Relaxed structures from a DFT study of Mn substituting for Si at the coincidence interface of Si-terminated CoSi2(111) with β-Si3N4(0001)

They can include metastable forms and reference structures, such as a clean host or a free molecule. Learned potentials proposed many of the starting structures, and made any amorphous part.

A periodic cell (Co32MnSi63, net moment 3 μB), relaxed in r2SCAN:
96
Lattice="10.6311 0 0 0 10.6311 0 0 0 10.6311" pbc="T T T"
Co 5.385 0.044 0.045
Mn 7.931 0.028 0.03
Co 7.913 2.573 0.047
Co 10.598 5.31 0.003
Co 2.649 7.991 0.002
Co 7.959 8.053 0.002
Co 10.537 10.63 0.002
Si 1.305 1.323 1.325
Si 3.931 1.309 1.312
Si 4.011 3.945 1.306
Si 1.319 3.992 1.324
Si 6.65 4.032 1.312
Si 9.282 3.985 1.33
Si 1.333 6.624 1.336
Si 3.966 6.641 1.324
Si 6.636 6.654 1.325
Si 9.286 6.651 1.323
Si 1.309 9.304 1.323
Si 3.973 9.308 1.329
Si 9.345 1.421 1.424
Si 6.537 9.246 1.424
Si 9.362 9.226 1.406
Co 5.428 2.532 2.537
Co 7.913 0.045 2.576
Co 2.689 5.268 2.645
Co 0.013 2.686 2.69
Co 7.968 5.335 2.653
Co 5.27 7.945 2.69
Co 0.002 7.957 2.684
Co 2.625 10.621 2.652
Si 4.055 3.906 3.908
Si 1.32 1.321 3.995
Si 4.009 1.301 3.95
Si 6.65 1.309 4.035
Si 9.282 1.327 3.988
Si 6.657 3.947 3.953
Si 1.345 3.989 3.994
Si 9.286 4 4.003
Si 1.34 6.619 3.974
Si 3.967 6.611 3.994
Si 6.638 6.641 3.995
Si 9.294 6.639 4.003
Si 1.318 9.294 4.001
Si 3.958 9.305 4.005
Si 6.63 9.307 3.988
Si 9.257 9.333 3.97
Co 2.689 2.642 5.273
Co 7.97 2.65 5.337
Co 0 5.311 5.313
Co 5.316 5.269 5.273
Co 2.647 7.959 5.314
Co 7.957 7.992 5.312
Co 5.307 10.621 5.337
Co 10.598 10.63 5.312
Si 1.332 1.332 6.627
Si 3.968 1.323 6.644
Si 1.341 3.971 6.621
Si 3.966 3.99 6.615
Si 6.638 3.992 6.641
Si 9.296 3.998 6.643
Si 1.329 6.628 6.631
Si 3.988 6.618 6.62
Si 6.625 6.624 6.629
Si 9.282 6.636 6.637
Si 1.325 9.309 6.639
Si 3.958 9.294 6.642
Si 9.284 9.303 6.645
Si 6.637 1.322 6.655
Si 9.286 1.32 6.653
Si 6.638 9.305 6.652
Co 5.272 2.688 7.948
Co 0.013 7.945 7.948
Co 2.65 0.001 7.994
Co 0.002 2.681 7.96
Co 2.648 5.311 7.963
Co 7.958 5.309 7.993
Co 5.277 7.957 7.959
Co 7.959 10.63 8.055
Si 6.538 1.421 9.246
Si 9.362 1.401 9.229
Si 6.555 9.227 9.23
Si 9.369 9.222 9.223
Si 1.309 1.321 9.307
Si 3.973 1.328 9.31
Si 1.318 4 9.297
Si 3.959 4 9.307
Si 6.632 3.984 9.31
Si 9.258 3.967 9.335
Si 1.324 6.636 9.31
Si 3.959 6.64 9.298
Si 9.285 6.642 9.306
Si 6.638 6.652 9.306
Si 1.315 9.303 9.306
Si 3.993 9.332 9.334
Co 2.625 2.651 10.624
Co 5.308 5.334 10.624

A periodic cell (Co20MnN32Si63, net moment 2.3 μB), relaxed in r2SCAN with the first 26 atoms held:
116
Lattice="7.5171 0 0 -3.7586 6.51 0 3.7586 -2.17 27.2728" pbc="T T T"
Si 3.755 2.171 0.519
Si 0.167 2.176 0.615
Si -1.964 5.275 0.615
Si 1.785 5.571 0.615
Si 9.728 -1.459 23.218
Si 5.142 -1.187 23.218
Si 7.67 2.648 23.218
N -0.004 4.341 23.22
N 2.367 0.247 23.263
N 6.115 1.931 23.263
N 2.783 4.335 23.263
N 8.937 -1.884 24.659
N 5.17 -0.29 24.659
N 8.434 2.176 24.659
Si 2.268 1.125 24.775
Si 5.404 1.406 24.775
N 3.755 2.171 24.774
Si 3.593 3.982 24.775
Si 9.295 -1.256 26.278
Si 5.535 -0.913 26.278
Si 7.711 2.172 26.278
Si 3.755 2.171 26.638
Co 7.246 -2.151 27.038
Co 9.51 0.845 27.038
Co 5.784 1.308 27.038
Co -0.004 4.341 27.212
Si 3.703 0.015 2.11
Si 5.644 3.202 2.111
Si 1.916 3.289 2.111
Si 7.512 -0.001 2.203
Co 0.046 2.175 2.877
Co 3.757 2.169 2.874
Co -1.904 5.38 2.878
Co 1.847 5.465 2.878
Si -0.002 4.341 3.65
Si 1.896 1.062 3.673
Si 5.648 1.113 3.673
Si 3.728 4.336 3.673
Si 0.004 2.164 5.187
Si 3.756 2.167 5.178
Si -1.89 5.419 5.187
Si 1.876 5.432 5.187
Co -0.004 4.337 5.942
Co 1.888 1.085 5.978
Co 5.627 1.091 5.978
Co 3.752 4.326 5.978
Si 3.754 -0.001 6.745
Si 7.513 -0.002 6.718
Si 5.634 3.25 6.745
Si 1.877 3.253 6.745
Si -0.002 4.337 8.165
Si 1.892 1.104 8.264
Si 5.607 1.085 8.263
Si 3.768 4.312 8.264
Co 7.514 -0.002 9.009
Co 3.729 -0.041 9.106
Co 5.682 3.248 9.106
Co 1.859 3.295 9.104
Si 0.023 2.068 9.768
Si 3.756 2.168 9.804
Si -1.98 5.454 9.767
Si 1.953 5.492 9.766
Mn -0.003 4.338 10.668
Si 7.512 -0.001 11.405
Si 3.582 0.05 11.439
Si 5.672 3.08 11.439
Si 2.005 3.369 11.44
Co 5.545 -0.871 12.098
Co 0.226 2.137 12.101
Co 3.756 2.166 12.072
Co 5.489 5.24 12.1
Si 1.893 0.913 12.936
Si 5.772 1.185 12.936
Si 3.596 4.407 12.934
Si 0.145 2.616 14.394
Si -1.572 5.072 14.393
Si 1.413 5.332 14.394
N 2.316 0.287 14.516
N 6.104 1.865 14.516
N -0.004 4.34 14.464
N 2.842 4.358 14.515
N 5.13 -0.254 15.904
N 0.967 2.191 15.904
N 3.754 2.17 15.94
N 5.166 4.574 15.904
Si 2.355 1.194 15.957
Si 5.299 1.447 15.957
Si 3.608 3.87 15.957
Si 5.131 -1.157 17.378
N 2.346 0.23 17.399
N 6.138 1.921 17.399
Si 0.184 2.641 17.378
N -0.004 4.34 17.407
N 2.778 4.36 17.399
Si 5.947 5.027 17.378
N 5.154 -0.219 18.846
N 0.985 2.153 18.846
N 5.124 4.578 18.846
Si 2.379 1.145 18.864
Si 5.33 1.492 18.865
N 3.754 2.17 18.871
Si 3.554 3.874 18.864
Si 9.697 -1.492 20.307
Si 5.129 -1.145 20.307
N 2.359 0.221 20.33
N 6.141 1.937 20.33
Si 7.713 2.638 20.307
N -0.004 4.341 20.313
N 2.764 4.354 20.33
N 5.16 -0.228 21.776
Si 2.375 1.157 21.791
Si 5.322 1.482 21.791
N 0.975 2.153 21.776
N 3.755 2.171 21.809
Si 3.567 3.872 21.791
N 5.129 4.587 21.776

A periodic cell (Co20MnN32Si63, net moment 2.2 μB), relaxed in r2SCAN with the first 26 atoms held:
116
Lattice="7.5171 0 0 -3.7586 6.51 0 3.7586 -2.17 27.2728" pbc="T T T"
Si 3.755 2.171 0.519
Si 0.167 2.176 0.615
Si -1.964 5.275 0.615
Si 1.785 5.571 0.615
Si 9.728 -1.459 23.218
Si 5.142 -1.187 23.218
Si 7.67 2.648 23.218
N -0.004 4.341 23.22
N 2.367 0.247 23.263
N 6.115 1.931 23.263
N 2.783 4.335 23.263
N 8.937 -1.884 24.659
N 5.17 -0.29 24.659
N 8.434 2.176 24.659
Si 2.268 1.125 24.775
Si 5.404 1.406 24.775
N 3.755 2.171 24.774
Si 3.593 3.982 24.775
Si 9.295 -1.256 26.278
Si 5.535 -0.913 26.278
Si 7.711 2.172 26.278
Si 3.755 2.171 26.638
Co 7.246 -2.151 27.038
Co 9.51 0.845 27.038
Co 5.784 1.308 27.038
Co -0.004 4.341 27.212
Si 3.7 0.014 2.106
Si 5.643 3.203 2.107
Si 1.913 3.29 2.107
Si 7.511 -0.001 2.199
Co 0.044 2.182 2.872
Co 3.754 2.169 2.865
Co -1.9 5.377 2.873
Co 1.84 5.461 2.874
Si 1.891 1.061 3.654
Si 5.649 1.112 3.654
Si -0.005 4.341 3.659
Si 3.726 4.34 3.654
Si -0.005 2.169 5.181
Si 3.75 2.167 5.169
Si -1.887 5.418 5.182
Si 1.868 5.425 5.182
Co 1.87 1.084 5.941
Co 5.628 1.082 5.941
Co 3.752 4.337 5.941
Co -0.009 4.337 5.965
Si 3.744 0.004 6.716
Si 7.508 -0.002 6.729
Si 5.628 3.244 6.717
Si 1.878 3.255 6.717
Si 1.852 1.106 8.227
Si 5.616 1.054 8.227
Si 3.78 4.341 8.228
Si -0.01 4.335 8.258
Co 3.696 -0.009 9.03
Co 7.509 -0.002 9.043
Co 5.66 3.207 9.031
Co 1.894 3.302 9.029
Si 3.75 2.167 9.7
Si 0.051 2.155 9.805
Si -1.927 5.378 9.806
Si 1.855 5.479 9.805
Si 3.578 -0.017 11.295
Si 5.727 3.108 11.296
Si 1.948 3.407 11.293
Mn 7.511 -0.003 11.362
Co 3.749 2.165 11.953
Co 5.503 -0.852 12.153
Co 0.263 2.16 12.154
Co 5.491 5.192 12.154
Si -0.006 4.337 12.56
Si 1.964 0.901 12.907
Si 5.739 1.252 12.906
Si 3.551 4.345 12.905
Si 5.238 -1.132 14.418
Si 0.153 2.531 14.418
N -0.006 4.338 14.425
Si 5.867 5.103 14.418
N 2.346 0.288 14.528
N 6.083 1.889 14.527
N 2.829 4.325 14.527
N 5.146 -0.247 15.925
N 0.965 2.169 15.925
N 5.148 4.582 15.926
Si 2.367 1.185 15.969
Si 5.297 1.459 15.969
N 3.753 2.168 15.969
Si 3.595 3.86 15.969
Si 5.133 -1.158 17.392
N 2.352 0.226 17.412
N 6.136 1.926 17.411
Si 0.182 2.637 17.391
N -0.005 4.339 17.378
N 2.772 4.353 17.412
Si 5.944 5.027 17.392
N 5.151 -0.22 18.853
Si 2.38 1.145 18.874
Si 5.328 1.492 18.874
N 0.986 2.154 18.853
N 3.754 2.169 18.881
Si 3.553 3.871 18.875
N 5.124 4.574 18.853
Si 9.697 -1.492 20.313
Si 5.128 -1.146 20.313
N 2.357 0.219 20.335
N 6.142 1.935 20.335
Si 7.713 2.638 20.313
N -0.004 4.34 20.307
N 2.763 4.355 20.335
N 5.157 -0.227 21.776
Si 2.375 1.157 21.797
Si 5.321 1.482 21.797
N 0.976 2.154 21.776
N 3.755 2.17 21.809
Si 3.567 3.871 21.797
N 5.129 4.584 21.777

A periodic cell (Co20MnN32Si63, net moment 3.1 μB), relaxed in r2SCAN with the first 26 atoms held:
116
Lattice="7.5171 0 0 -3.7586 6.51 0 3.7586 -2.17 27.2728" pbc="T T T"
Si 3.755 2.171 0.519
Si 0.167 2.176 0.615
Si -1.964 5.275 0.615
Si 1.785 5.571 0.615
Si 9.728 -1.459 23.218
Si 5.142 -1.187 23.218
Si 7.67 2.648 23.218
N -0.004 4.341 23.22
N 2.367 0.247 23.263
N 6.115 1.931 23.263
N 2.783 4.335 23.263
N 8.937 -1.884 24.659
N 5.17 -0.29 24.659
N 8.434 2.176 24.659
Si 2.268 1.125 24.775
Si 5.404 1.406 24.775
N 3.755 2.171 24.774
Si 3.593 3.982 24.775
Si 9.295 -1.256 26.278
Si 5.535 -0.913 26.278
Si 7.711 2.172 26.278
Si 3.755 2.171 26.638
Co 7.246 -2.151 27.038
Co 9.51 0.845 27.038
Co 5.784 1.308 27.038
Co -0.004 4.341 27.212
Si 3.697 0.037 2.106
Si 5.638 3.222 2.109
Si 1.909 3.314 2.106
Si 7.504 0.024 2.2
Co 0.043 2.205 2.872
Co 3.746 2.194 2.871
Co -1.908 5.402 2.868
Co 1.837 5.485 2.876
Si 5.643 1.139 3.647
Si 1.887 1.088 3.66
Si -0.011 4.367 3.653
Si 3.721 4.365 3.66
Si -0.003 2.217 5.176
Si 3.736 2.216 5.176
Si -1.897 5.462 5.17
Si 1.861 5.471 5.18
Co 5.625 1.141 5.928
Co 1.863 1.116 5.962
Co -0.029 4.389 5.961
Co 3.754 4.393 5.958
Si 3.741 0.047 6.722
Si 7.5 0.049 6.735
Si 1.864 3.303 6.684
Si 5.623 3.303 6.744
Si 5.609 1.123 8.146
Si -0.042 4.411 8.248
Si 3.768 4.423 8.234
Si 1.847 1.137 8.253
Co 1.872 3.356 8.966
Co 3.755 0.078 9.065
Co 7.458 0.091 9.091
Co 5.635 3.279 9.079
Si 3.677 2.297 9.679
Si 0.105 2.307 9.79
Si 1.858 5.416 9.77
Si -1.932 5.453 9.769
Mn 5.677 1.234 10.627
Si 3.522 -0.108 11.32
Si 1.925 3.341 11.284
Si 7.597 -0.117 11.475
Co 3.742 2.126 11.93
Co 5.514 -0.874 12.102
Co 0.223 2.058 12.14
Co 5.481 5.02 12.107
Si -0.003 4.249 12.522
Si 1.996 0.921 12.892
Si 3.539 4.201 12.933
Si 5.599 1.315 13.021
Si 5.243 -1.111 14.403
Si 0.157 2.516 14.412
N 0.025 4.331 14.399
Si 5.866 5.038 14.39
N 2.298 0.236 14.498
N 2.824 4.339 14.537
N 6.082 1.917 14.584
N 5.143 -0.25 15.932
Si 2.353 1.145 15.945
N 0.964 2.146 15.918
N 5.154 4.54 15.919
Si 5.285 1.453 16.004
N 3.732 2.143 15.954
Si 3.587 3.841 15.968
Si 5.133 -1.171 17.39
N 2.344 0.203 17.401
N 6.134 1.92 17.43
Si 0.185 2.621 17.387
N -0.002 4.322 17.372
N 2.773 4.341 17.413
Si 5.944 5.002 17.384
N 0.986 2.139 18.85
N 5.15 -0.233 18.854
Si 2.378 1.128 18.864
Si 5.326 1.479 18.886
N 3.751 2.154 18.877
Si 3.554 3.858 18.875
N 5.125 4.558 18.853
Si 9.697 -1.502 20.311
Si 5.128 -1.156 20.314
N 2.356 0.21 20.332
N 6.143 1.927 20.34
Si 7.714 2.628 20.311
N -0.004 4.33 20.306
N 2.764 4.345 20.336
N 5.157 -0.232 21.775
Si 2.375 1.152 21.793
Si 5.321 1.477 21.799
N 0.977 2.149 21.776
N 3.755 2.165 21.808
Si 3.568 3.867 21.798
N 5.13 4.58 21.778

A periodic cell (Co20MnN32Si63, net moment 3.8 μB), relaxed in r2SCAN with the first 26 atoms held:
116
Lattice="7.5171 0 0 -3.7586 6.51 0 3.7586 -2.17 27.2728" pbc="T T T"
Si 3.755 2.171 0.519
Si 0.167 2.176 0.615
Si -1.964 5.275 0.615
Si 1.785 5.571 0.615
Si 9.728 -1.459 23.218
Si 5.142 -1.187 23.218
Si 7.67 2.648 23.218
N -0.004 4.341 23.22
N 2.367 0.247 23.263
N 6.115 1.931 23.263
N 2.783 4.335 23.263
N 8.937 -1.884 24.659
N 5.17 -0.29 24.659
N 8.434 2.176 24.659
Si 2.268 1.125 24.775
Si 5.404 1.406 24.775
N 3.755 2.171 24.774
Si 3.593 3.982 24.775
Si 9.295 -1.256 26.278
Si 5.535 -0.913 26.278
Si 7.711 2.172 26.278
Si 3.755 2.171 26.638
Co 7.246 -2.151 27.038
Co 9.51 0.845 27.038
Co 5.784 1.308 27.038
Co -0.004 4.341 27.212
Si 3.711 0.011 2.106
Si 5.655 3.199 2.104
Si 1.927 3.285 2.104
Si 7.524 -0.007 2.198
Co 0.059 2.173 2.865
Co 3.768 2.164 2.869
Co -1.888 5.374 2.872
Co 1.856 5.458 2.87
Si 5.664 1.107 3.649
Si 0.012 4.335 3.647
Si 1.908 1.058 3.653
Si 3.741 4.333 3.654
Si 0.023 2.161 5.171
Si 3.774 2.161 5.176
Si -1.864 5.409 5.178
Si 1.895 5.418 5.178
Co 1.895 1.076 5.941
Co 5.659 1.079 5.934
Co 0.019 4.326 5.943
Co 3.778 4.329 5.945
Si 3.775 -0.01 6.691
Si 7.535 -0.01 6.709
Si 1.9 3.248 6.714
Si 5.659 3.24 6.713
Si 5.657 1.046 8.223
Si 1.889 1.095 8.235
Si 0.027 4.313 8.243
Si 3.803 4.326 8.234
Co 3.759 -0.024 8.984
Co 7.542 -0.009 9.016
Co 5.69 3.196 9.026
Co 1.93 3.283 9.03
Si 3.789 2.138 9.694
Si -1.872 5.391 9.73
Si 0.076 2.143 9.813
Si 1.899 5.465 9.792
Si 3.621 -0.041 11.242
Si 5.711 3.127 11.306
Si 1.982 3.384 11.289
Si 7.533 -0.005 11.371
Co 3.772 2.078 11.958
Co 5.576 5.256 12.019
Co 5.528 -0.846 12.145
Co 0.258 2.153 12.143
Si 0.018 4.33 12.532
Si 1.965 0.889 12.87
Si 5.776 1.247 12.915
Mn 3.667 4.267 12.947
Si 5.204 -1.135 14.439
Si 0.135 2.538 14.411
N -0.062 4.346 14.387
Si 5.802 5.096 14.402
N 2.305 0.286 14.502
N 6.067 1.881 14.533
N 2.718 4.288 14.593
N 5.098 -0.238 15.937
N 0.936 2.164 15.919
N 5.11 4.585 15.933
Si 2.341 1.183 15.954
Si 5.267 1.463 15.976
N 3.725 2.169 15.975
Si 3.549 3.864 15.984
Si 5.109 -1.157 17.399
N 2.329 0.227 17.404
N 6.115 1.927 17.413
Si 0.162 2.636 17.388
N -0.028 4.337 17.373
N 2.748 4.358 17.44
Si 5.921 5.027 17.39
N 0.97 2.153 18.849
N 5.13 -0.218 18.861
Si 2.365 1.145 18.867
Si 5.311 1.493 18.878
N 3.738 2.171 18.887
Si 3.54 3.874 18.886
N 5.112 4.574 18.859
Si 9.69 -1.491 20.313
Si 5.119 -1.145 20.318
N 2.348 0.22 20.332
N 6.133 1.936 20.336
Si 7.704 2.637 20.312
N -0.012 4.339 20.31
N 2.755 4.358 20.347
N 5.151 -0.226 21.781
Si 2.371 1.157 21.793
Si 5.317 1.483 21.798
N 0.971 2.153 21.775
N 3.75 2.171 21.813
Si 3.565 3.871 21.799
N 5.127 4.584 21.78

A periodic cell (Co20MnN32Si63, net moment 3.3 μB), relaxed in r2SCAN with the first 26 atoms held:
116
Lattice="7.5171 0 0 -3.7586 6.51 0 3.7586 -2.17 27.2728" pbc="T T T"
Si 3.755 2.171 0.519
Si 0.167 2.176 0.615
Si -1.964 5.275 0.615
Si 1.785 5.571 0.615
Si 9.728 -1.459 23.218
Si 5.142 -1.187 23.218
Si 7.67 2.648 23.218
N -0.004 4.341 23.22
N 2.367 0.247 23.263
N 6.115 1.931 23.263
N 2.783 4.335 23.263
N 8.937 -1.884 24.659
N 5.17 -0.29 24.659
N 8.434 2.176 24.659
Si 2.268 1.125 24.775
Si 5.404 1.406 24.775
N 3.755 2.171 24.774
Si 3.593 3.982 24.775
Si 9.295 -1.256 26.278
Si 5.535 -0.913 26.278
Si 7.711 2.172 26.278
Si 3.755 2.171 26.638
Co 7.246 -2.151 27.038
Co 9.51 0.845 27.038
Co 5.784 1.308 27.038
Co -0.004 4.341 27.212
Si 3.696 0.016 2.103
Si 5.641 3.202 2.105
Si 1.913 3.29 2.105
Si 7.508 0.001 2.197
Co 0.042 2.18 2.869
Co 3.752 2.17 2.872
Co -1.907 5.381 2.87
Co 1.839 5.464 2.868
Si -0.009 4.343 3.642
Si 3.722 4.34 3.649
Si 1.888 1.064 3.657
Si 5.644 1.112 3.651
Si -0.012 2.168 5.178
Si 3.742 2.168 5.18
Si -1.898 5.424 5.176
Si 1.86 5.427 5.172
Co 5.624 1.078 5.94
Co -0.018 4.34 5.934
Co 3.742 4.342 5.935
Co 1.862 1.088 5.951
Si 3.736 -0.002 6.708
Si 7.501 -0.001 6.718
Si 5.623 3.249 6.701
Si 1.863 3.266 6.706
Si 1.837 1.125 8.244
Si 5.6 1.06 8.229
Si -0.033 4.337 8.233
Si 3.761 4.349 8.224
Co 3.68 -0.015 9.014
Co 7.504 0.002 9.034
Co 5.636 3.211 8.99
Co 1.872 3.324 9.014
Si 3.735 2.171 9.714
Si 0.023 2.168 9.807
Si -1.939 5.36 9.807
Si 1.848 5.504 9.784
Si 3.554 -0.011 11.279
Mn 5.609 3.094 11.326
Si 1.923 3.471 11.254
Si 7.505 0.01 11.392
Co 3.584 2.143 11.982
Co 5.506 -0.826 12.131
Co 0.323 2.145 12.163
Co 5.477 5.227 12.171
Si -0.02 4.338 12.534
Si 5.723 1.27 12.923
Si 3.562 4.328 12.887
Si 1.951 0.847 12.957
Si 5.248 -1.121 14.403
Si 0.18 2.529 14.42
N 0.009 4.337 14.411
Si 5.882 5.093 14.428
N 6.117 1.871 14.54
N 2.848 4.344 14.515
N 2.357 0.272 14.566
N 5.149 -0.25 15.923
N 0.986 2.179 15.934
N 5.161 4.568 15.929
Si 2.381 1.188 15.989
Si 5.313 1.455 15.974
N 3.768 2.169 15.964
Si 3.602 3.861 15.962
Si 5.14 -1.159 17.388
N 2.358 0.224 17.423
N 6.148 1.922 17.416
Si 0.192 2.638 17.396
N 0.001 4.338 17.381
N 2.78 4.354 17.407
Si 5.951 5.024 17.396
N 5.157 -0.222 18.852
Si 2.385 1.144 18.883
Si 5.334 1.49 18.876
N 0.993 2.155 18.859
N 3.76 2.168 18.881
Si 3.558 3.87 18.873
N 5.128 4.572 18.855
Si 9.699 -1.493 20.316
Si 5.131 -1.147 20.313
N 2.36 0.218 20.34
N 6.146 1.934 20.337
Si 7.716 2.638 20.316
N -0.002 4.34 20.309
N 2.766 4.354 20.334
N 5.159 -0.228 21.776
Si 2.377 1.158 21.799
Si 5.323 1.482 21.797
N 0.979 2.155 21.779
N 3.756 2.17 21.809
Si 3.568 3.871 21.797
N 5.13 4.583 21.777

A periodic cell (Co20MnN32Si63, net moment 3 μB), relaxed in r2SCAN with the first 26 atoms held:
116
Lattice="7.5171 0 0 -3.7586 6.51 0 3.7586 -2.17 27.2728" pbc="T T T"
Si 3.755 2.171 0.519
Si 0.167 2.176 0.615
Si -1.964 5.275 0.615
Si 1.785 5.571 0.615
Si 9.728 -1.459 23.218
Si 5.142 -1.187 23.218
Si 7.67 2.648 23.218
N -0.004 4.341 23.22
N 2.367 0.247 23.263
N 6.115 1.931 23.263
N 2.783 4.335 23.263
N 8.937 -1.884 24.659
N 5.17 -0.29 24.659
N 8.434 2.176 24.659
Si 2.268 1.125 24.775
Si 5.404 1.406 24.775
N 3.755 2.171 24.774
Si 3.593 3.982 24.775
Si 9.295 -1.256 26.278
Si 5.535 -0.913 26.278
Si 7.711 2.172 26.278
Si 3.755 2.171 26.638
Co 7.246 -2.151 27.038
Co 9.51 0.845 27.038
Co 5.784 1.308 27.038
Co -0.004 4.341 27.212
Si 3.703 0.016 2.104
Si 5.643 3.203 2.105
Si 1.917 3.289 2.105
Si 7.512 0 2.197
Co 0.046 2.18 2.868
Co 3.757 2.17 2.867
Co -1.901 5.38 2.869
Co 1.844 5.463 2.869
Si -0.002 4.343 3.64
Si 1.895 1.064 3.652
Si 5.65 1.113 3.652
Si 3.728 4.339 3.653
Si -0.001 2.167 5.176
Si 3.753 2.168 5.171
Si -1.887 5.419 5.176
Si 1.873 5.426 5.176
Co 1.872 1.083 5.94
Co 5.635 1.081 5.94
Co -0.005 4.338 5.932
Co 3.754 4.34 5.942
Si 3.749 -0.003 6.702
Si 7.512 -0.002 6.722
Si 5.635 3.249 6.701
Si 1.874 3.257 6.702
Si 1.853 1.102 8.231
Si 5.62 1.054 8.23
Si -0.007 4.334 8.226
Si 3.779 4.343 8.232
Co 3.707 -0.016 9.005
Co 7.51 -0.002 9.039
Co 5.664 3.219 9.001
Co 1.888 3.297 9.003
Si 3.754 2.168 9.69
Si 0.044 2.156 9.791
Si -1.922 5.387 9.792
Si 1.863 5.471 9.792
Si 3.594 -0.005 11.269
Si 5.703 3.117 11.267
Si 1.949 3.382 11.268
Si 7.506 -0.004 11.391
Co 3.751 2.164 11.935
Co 0.245 2.131 12.149
Co 5.531 -0.855 12.15
Co 5.471 5.22 12.15
Mn -0.01 4.334 12.582
Si 2.002 0.925 12.908
Si 5.699 1.272 12.908
Si 3.551 4.297 12.908
Si 5.239 -1.139 14.427
Si 0.145 2.529 14.426
Si 5.868 5.109 14.426
N 2.332 0.294 14.533
N 6.082 1.872 14.532
N -0.008 4.336 14.475
N 2.839 4.332 14.533
N 5.139 -0.251 15.931
N 0.965 2.174 15.931
N 5.151 4.578 15.931
Si 2.363 1.188 15.973
Si 5.294 1.454 15.974
N 3.752 2.167 15.975
Si 3.598 3.86 15.974
Si 5.132 -1.16 17.397
N 2.349 0.226 17.415
N 6.136 1.923 17.414
Si 0.18 2.637 17.396
N -0.006 4.338 17.394
N 2.772 4.354 17.415
Si 5.945 5.027 17.397
N 5.15 -0.22 18.857
Si 2.379 1.144 18.877
Si 5.327 1.491 18.877
N 0.985 2.153 18.856
N 3.753 2.169 18.884
Si 3.553 3.871 18.878
N 5.123 4.573 18.857
Si 9.697 -1.493 20.316
Si 5.127 -1.146 20.316
N 2.357 0.218 20.337
N 6.141 1.936 20.337
Si 7.712 2.638 20.316
N -0.005 4.339 20.312
N 2.762 4.354 20.338
N 5.157 -0.227 21.778
Si 2.375 1.157 21.797
Si 5.321 1.482 21.798
N 0.977 2.153 21.778
N 3.754 2.17 21.811
Si 3.567 3.871 21.798
N 5.129 4.584 21.778

A slab (Co20MnN32Si63, net moment 2.8 μB), relaxed in r2SCAN with the first 26 atoms held:
116
Lattice="7.5171 0 0 -3.7586 6.51 0 0 0 38.84" pbc="T T F"
Si 0.153 2.648 15.513
N -0.004 4.341 15.516
Si -1.548 5.051 15.513
Si 1.383 5.323 15.513
N 2.367 0.247 15.559
N 6.115 1.93 15.559
N 2.783 4.335 15.559
N 0.917 2.176 16.954
N -2.339 4.626 16.954
N 1.41 6.22 16.954
Si 2.268 1.125 17.071
Si 5.404 1.406 17.071
N 3.755 2.171 17.07
Si 3.593 3.981 17.071
Si 0.194 2.171 18.574
Si -1.982 5.254 18.574
Si 1.775 5.597 18.574
Si 3.755 2.171 18.934
Co 1.993 0.845 19.334
Co 5.784 1.308 19.334
Co 3.487 4.359 19.334
Co -0.004 4.341 19.508
Si 7.513 0.001 20.088
Si 3.926 0.006 20.184
Si 1.795 3.105 20.184
Si 5.544 3.401 20.184
N -0.004 4.341 6.497
N 2.316 0.265 6.725
N 6.125 1.878 6.724
N 2.823 4.37 6.724
Si -0.03 2.67 6.978
Si -1.438 5.198 6.978
Si 1.455 5.154 6.978
Si 2.369 1.163 8.144
Si 5.32 1.474 8.145
Si 3.575 3.875 8.145
N 3.755 2.171 8.187
N 1.012 2.252 8.244
N -2.321 4.505 8.244
N 1.297 6.265 8.244
N 2.315 0.242 9.673
N 6.145 1.888 9.673
Si 0.178 2.627 9.724
N -0.004 4.341 9.679
N 2.804 4.383 9.673
Si -1.579 5.04 9.724
Si 1.389 5.355 9.724
Si 2.382 1.146 11.143
Si 5.328 1.494 11.143
N 3.755 2.171 11.148
Si 3.554 3.872 11.143
N 0.991 2.162 11.164
N -2.389 4.569 11.165
N 1.386 6.292 11.164
N 2.36 0.224 12.619
N 6.138 1.936 12.619
Si 0.191 2.638 12.618
N -0.004 4.341 12.608
N 2.766 4.352 12.619
Si -1.577 5.023 12.618
Si 1.374 5.362 12.618
Si 2.376 1.156 14.087
Si 5.322 1.484 14.087
N 0.975 2.151 14.074
N 3.755 2.171 14.099
Si 3.565 3.872 14.087
N -2.39 4.587 14.074
N 1.402 6.284 14.074
Si 1.887 1.032 21.677
Si 5.677 1.129 21.673
Si 3.701 4.36 21.674
Si -0.003 4.343 21.768
Co 3.808 0.011 22.441
Co 1.859 3.209 22.445
Co 5.6 3.302 22.445
Co 3.754 6.509 22.445
Si -0.035 2.168 23.222
Si 3.756 2.17 23.225
Si 1.892 5.401 23.231
Si -1.868 5.455 23.231
Si 3.763 0.003 24.745
Si 1.872 3.25 24.753
Si 5.624 3.268 24.752
Si 3.753 6.509 24.753
Co -0.014 2.171 25.508
Co 3.753 2.159 25.531
Co -1.87 5.442 25.531
Co 1.867 5.427 25.529
Si 1.874 1.089 26.31
Si 5.629 1.081 26.308
Si -0.005 4.345 26.311
Si 3.757 4.344 26.262
Si -0.009 2.171 27.73
Si 3.752 2.142 27.815
Si -1.86 5.442 27.814
Si 1.85 5.438 27.813
Co 3.755 4.338 28.548
Co 1.852 1.099 28.667
Co 5.65 1.095 28.667
Co -0.007 4.316 28.669
Si 1.961 3.305 29.296
Si 5.545 3.303 29.297
Si 3.752 6.41 29.293
Si 3.751 0 29.461
Mn -0.007 2.171 30.234
Si 3.752 4.342 30.888
Si 1.976 1.029 31.013
Si 5.527 1.029 31.012
Si -0.007 4.459 31.013
Co -0.007 0.016 31.563
Co -1.875 3.25 31.567
Co 1.862 3.251 31.567
Co 3.751 0.001 31.922
Si 3.752 2.256 32.342
Si -1.961 5.386 32.338
Si 1.947 5.386 32.338
